Relaxed structures: P4/nmm SnO(001) on R-3m La2GeI2(0001)

6 cells of SnO(001) on 5 of La2GeI2(0001), with [010] along [10-10]; the film is strained by +2.1% and −1.8% in the plane and +0.5% along its normal. The learned potential PET-MAD placed the film on the substrate, for up to three pairs of terminations. DFT then relaxed up to 6 Å on each side of the interface, with the rest of the substrate held and the rest of the film rigid, and the same atoms of each slab alone.

The strained slab of P4/nmm SnO(001) alone (60 O and 60 Sn atoms), relaxed in r2SCAN+rVV10:
120
Lattice="0 7.7546 0 -11.1928 -3.8773 0 0 0 35.84" pbc="T T F"
Sn -9.912 -3.254 7.109
Sn -9.912 0.623 7.109
Sn -6.181 0.623 7.109
Sn -2.45 0.623 7.109
Sn -6.181 4.5 7.109
Sn -2.45 4.501 7.109
O -9.912 -1.316 8.229
O -6.181 -1.315 8.229
O -9.912 2.561 8.229
O -6.181 2.562 8.229
O -2.45 2.562 8.228
O -2.449 6.439 8.228
O -8.047 0.622 8.3
O -4.315 0.623 8.3
O -0.585 0.623 8.3
O -8.047 4.499 8.3
O -4.315 4.5 8.3
O -0.585 4.501 8.3
Sn -8.047 -1.317 9.416
Sn -4.315 -1.315 9.415
Sn -8.046 2.562 9.416
Sn -4.315 2.561 9.416
Sn -0.584 2.562 9.415
Sn -0.584 6.439 9.416
Sn -9.909 -3.256 11.984
Sn -9.909 0.621 11.984
Sn -6.179 0.621 11.984
Sn -2.448 0.621 11.984
Sn -6.179 4.498 11.984
Sn -2.448 4.498 11.984
O -9.911 -1.318 13.102
O -6.18 -1.318 13.102
O -9.911 2.559 13.102
O -6.18 2.559 13.102
O -2.449 2.559 13.102
O -2.449 6.437 13.102
O -8.044 0.622 13.166
O -4.313 0.622 13.166
O -0.582 0.622 13.166
O -8.044 4.499 13.166
O -4.313 4.499 13.166
O -0.582 4.499 13.166
Sn -8.045 -1.317 14.284
Sn -4.314 -1.317 14.284
Sn -8.045 2.56 14.284
Sn -4.314 2.56 14.284
Sn -0.583 2.56 14.284
Sn -0.583 6.438 14.284
Sn -9.909 -3.256 16.779
Sn -9.909 0.621 16.779
Sn -6.179 0.621 16.779
Sn -2.448 0.621 16.779
Sn -6.179 4.498 16.779
Sn -2.448 4.498 16.779
O -9.911 -1.318 17.897
O -6.18 -1.318 17.897
O -9.911 2.559 17.897
O -6.18 2.559 17.897
O -2.449 2.559 17.897
O -2.449 6.437 17.897
O -8.044 0.622 17.961
O -4.313 0.622 17.961
O -0.582 0.622 17.961
O -8.044 4.499 17.961
O -4.313 4.499 17.961
O -0.582 4.499 17.961
Sn -8.045 -1.317 19.079
Sn -4.314 -1.317 19.079
Sn -8.045 2.56 19.079
Sn -4.314 2.56 19.079
Sn -0.583 2.56 19.079
Sn -0.583 6.438 19.079
Sn -9.909 -3.256 21.573
Sn -9.909 0.621 21.573
Sn -6.179 0.621 21.573
Sn -2.448 0.621 21.573
Sn -6.179 4.498 21.573
Sn -2.448 4.498 21.573
O -9.911 -1.318 22.691
O -6.18 -1.318 22.691
O -9.911 2.559 22.691
O -6.18 2.559 22.691
O -2.449 2.559 22.691
O -2.449 6.437 22.691
O -8.044 0.622 22.756
O -4.313 0.622 22.756
O -0.582 0.622 22.756
O -8.044 4.499 22.756
O -4.313 4.499 22.756
O -0.582 4.499 22.756
Sn -8.045 -1.317 23.874
Sn -4.314 -1.317 23.874
Sn -8.045 2.56 23.874
Sn -4.314 2.56 23.874
Sn -0.583 2.56 23.874
Sn -0.583 6.438 23.874
Sn -9.914 -3.252 26.491
Sn -9.914 0.625 26.491
Sn -6.183 0.625 26.491
Sn -2.452 0.625 26.491
Sn -6.183 4.503 26.491
Sn -2.452 4.503 26.491
O -9.917 -1.314 27.604
O -6.186 -1.313 27.604
O -9.917 2.564 27.604
O -6.186 2.564 27.604
O -2.455 2.564 27.604
O -2.455 6.441 27.604
O -8.05 0.625 27.675
O -4.319 0.625 27.675
O -0.588 0.625 27.675
O -8.05 4.502 27.675
O -4.319 4.502 27.675
O -0.588 4.502 27.675
Sn -8.05 -1.315 28.799
Sn -4.319 -1.315 28.799
Sn -8.05 2.563 28.799
Sn -4.319 2.562 28.799
Sn -0.588 2.563 28.799
Sn -0.588 6.44 28.799
